Relaxed structures from a DFT study of these cases:
- bulk polar (Pca21) HfO2; stress-free
- bulk CsCl-type RuAl; stress-free
- a shorted capacitor of polar (Pca21) HfO2 (001) between RuAl(110) electrodes; 8 cation planes thick, CsCl-type RuAl strained to fit the film, abrupt single-domain model

They can include metastable forms, forms that only their symmetry keeps from distorting, and reference structures, such as a clean host or a free molecule. Many lattices were held, and may come from another functional. Learned potentials proposed many of the starting structures, and made any amorphous part.

A periodic stack of film and electrode (30 Al, 48 Hf, 96 O and 30 Ru atoms), relaxed in r2SCAN+rVV10 with its third lattice vector free:
204
Lattice="5.2214 0 0 0 15.0354 0 0.9544 6.1005 30.9312" pbc="T T T"
Hf 5.115 14.931 0.028
Hf 2.49 2.567 0.132
Hf 4.946 4.954 0.114
O 3.411 10.999 0.568
O 0.725 1.633 0.687
O 0.74 6.633 0.664
O 0.809 11.705 0.666
O 3.407 0.906 0.75
O 3.312 5.993 0.78
O 4.017 8.59 1.054
O 1.436 9.05 1.129
O 1.349 4.02 1.186
O 4.017 13.59 1.239
O 3.975 3.533 1.315
O 1.4 14.041 1.29
Hf 0.181 7.633 2.426
Hf 2.824 9.99 2.411
Hf 0.19 2.595 2.544
Hf 0.233 12.645 2.521
Hf 2.766 4.958 2.551
Hf 2.837 14.959 2.553
O 4.582 10.922 3.112
O 4.587 0.896 3.225
O 1.982 1.664 3.159
O 4.547 5.928 3.165
O 1.903 6.657 3.18
O 1.983 11.672 3.163
O 3.847 8.594 3.655
O 1.25 9.01 3.675
O 3.861 3.585 3.783
O 1.242 3.984 3.753
O 3.9 13.579 3.768
O 1.284 14.018 3.784
Hf 2.47 2.619 5.045
Hf 5.064 4.96 5.03
Hf 2.454 7.647 4.979
Hf 5.08 9.953 4.97
Hf 2.473 12.636 5.036
Hf 5.086 14.956 5.06
O 0.705 1.655 5.684
O 3.303 5.921 5.661
O 0.708 6.672 5.671
O 3.326 10.915 5.652
O 0.699 11.673 5.65
O 3.31 15.927 5.684
O 4.017 8.578 6.221
O 1.402 9.015 6.227
O 4.011 3.576 6.283
O 1.399 4 6.273
O 4.008 13.586 6.283
O 1.403 14.008 6.287
Hf 5.425 2.629 7.548
Hf 2.813 4.952 7.541
Hf 5.425 7.633 7.515
Hf 2.817 9.947 7.51
Hf 5.422 12.632 7.539
Hf 2.809 14.968 7.551
O 1.968 1.664 8.188
O 4.582 5.909 8.172
O 1.965 6.675 8.173
O 4.574 10.909 8.171
O 1.974 11.675 8.159
O 4.583 15.929 8.177
O 3.882 3.573 8.794
O 1.272 4.003 8.797
O 3.878 8.574 8.766
O 1.27 9.01 8.762
O 3.879 13.589 8.785
O 1.265 14.013 8.785
Hf 2.464 7.628 10.043
Hf 5.071 9.939 10.036
Hf 2.465 12.633 10.039
Hf 5.077 14.972 10.045
Hf 2.463 2.635 10.06
Hf 5.075 4.95 10.061
O 3.3 5.892 10.671
O 0.691 6.689 10.666
O 3.305 10.904 10.677
O 0.683 11.682 10.656
O 3.296 15.922 10.666
O 0.693 16.704 10.689
O 4.006 3.563 11.311
O 1.397 4.006 11.324
O 4.006 8.57 11.304
O 1.393 9.015 11.29
O 4 13.589 11.287
O 1.391 14.013 11.286
Hf 5.409 12.621 12.524
Hf 2.8 14.976 12.528
Hf 5.431 2.63 12.572
Hf 2.838 4.955 12.58
Hf 5.448 7.628 12.562
Hf 2.815 9.941 12.555
O 4.65 5.855 13.12
O 2.031 6.729 13.117
O 1.984 11.707 13.12
O 4.595 15.894 13.13
O 4.591 10.885 13.165
O 1.993 16.72 13.167
O 3.91 3.544 13.835
O 3.907 8.559 13.84
O 1.293 9.033 13.827
O 3.869 13.576 13.8
O 1.258 14.02 13.793
O 1.298 4.015 13.851
Hf 2.414 12.625 15.006
Hf 5.031 14.947 15
Hf 5.086 4.967 15.081
Hf 2.475 7.625 15.065
Hf 5.027 9.927 15.074
Hf 2.445 17.677 15.067
O 3.257 5.817 15.463
O 0.656 6.77 15.499
O 0.62 16.721 15.534
O 3.236 10.886 15.584
O 0.646 11.703 15.575
O 3.265 15.888 15.589
O 3.962 3.507 16.346
O 1.346 4.008 16.43
O 1.324 9.057 16.356
O 3.871 13.571 16.352
O 1.282 14.034 16.353
O 3.938 8.557 16.452
Hf 2.938 4.925 17.532
Hf 5.526 7.602 17.518
Hf 5.312 12.621 17.465
Hf 2.748 15 17.478
Hf 5.403 17.556 17.453
Hf 2.71 9.97 17.574
O 4.761 5.793 17.739
O 1.989 16.781 17.776
O 2.135 6.725 17.865
O 4.498 10.849 17.959
O 4.572 15.784 18.124
O 1.825 11.75 18.188
Ru 5.227 14.186 19.678
Al 2.241 6.519 19.824
Ru 3.531 11.539 19.808
Ru 4.871 6.458 19.896
Ru 1.72 16.621 19.889
Ru 3.284 4.004 19.97
Ru 1.704 9.007 19.956
Al 4.305 8.967 20.045
Al 0.962 11.564 19.968
Al 4.277 16.608 19.984
Al 0.686 4.021 20.063
Al 2.589 14.068 20.133
Ru 5.193 10.323 21.923
Al 4.336 12.841 21.907
Al 4.194 5.243 22.041
Ru 1.588 5.302 22.02
Al 0.699 7.744 22.003
Ru 3.329 7.724 21.998
Al 2.612 10.337 21.972
Ru 1.701 12.795 21.971
Al 0.825 15.298 21.983
Ru 3.445 15.361 22.039
Al 2.476 17.798 22.058
Ru 5.119 17.771 22.063
Ru 1.679 9.036 24.024
Al 4.289 9.044 24.007
Al 0.822 11.541 24.041
Ru 3.453 11.567 24.028
Ru 5.156 14.034 24.044
Al 2.487 6.504 24.117
Ru 5.104 6.506 24.077
Al 2.545 14.064 24.054
Ru 1.65 16.534 24.113
Al 4.266 16.554 24.138
Al 0.759 19.041 24.119
Ru 3.357 19.046 24.086
Al 4.247 5.254 26.096
Ru 3.419 7.813 26.125
Al 6.021 7.758 26.11
Al 2.564 10.346 26.06
Ru 5.168 10.286 26.123
Ru 1.702 12.813 26.108
Al 5.955 15.277 26.127
Ru 1.618 5.241 26.223
Al 4.289 12.821 26.154
Ru 3.378 15.288 26.17
Al 2.493 17.785 26.187
Ru 5.096 17.795 26.204
Ru 1.795 9.054 28.047
Al 5.905 11.725 28.008
Al 2.651 13.936 28.096
Ru 5.039 6.514 28.174
Al 4.475 9.041 28.202
Al 4.117 16.613 28.209
Al 6.074 18.874 28.221
Ru 3.389 19.12 28.218
Al 2.358 6.532 28.251
Ru 3.395 11.466 28.261
Ru 1.493 16.441 28.271
Ru 5.119 14.215 28.409
O 3.34 7.821 29.212
O 1.637 10.894 29.316
O 1.786 14.609 29.597
O 5.077 19.688 29.559
O 2.446 20.373 29.738
O 4.38 10.071 29.788
Hf 3.429 13.712 30.87
Hf 6.106 16.137 30.857
Hf 3.44 18.828 30.914
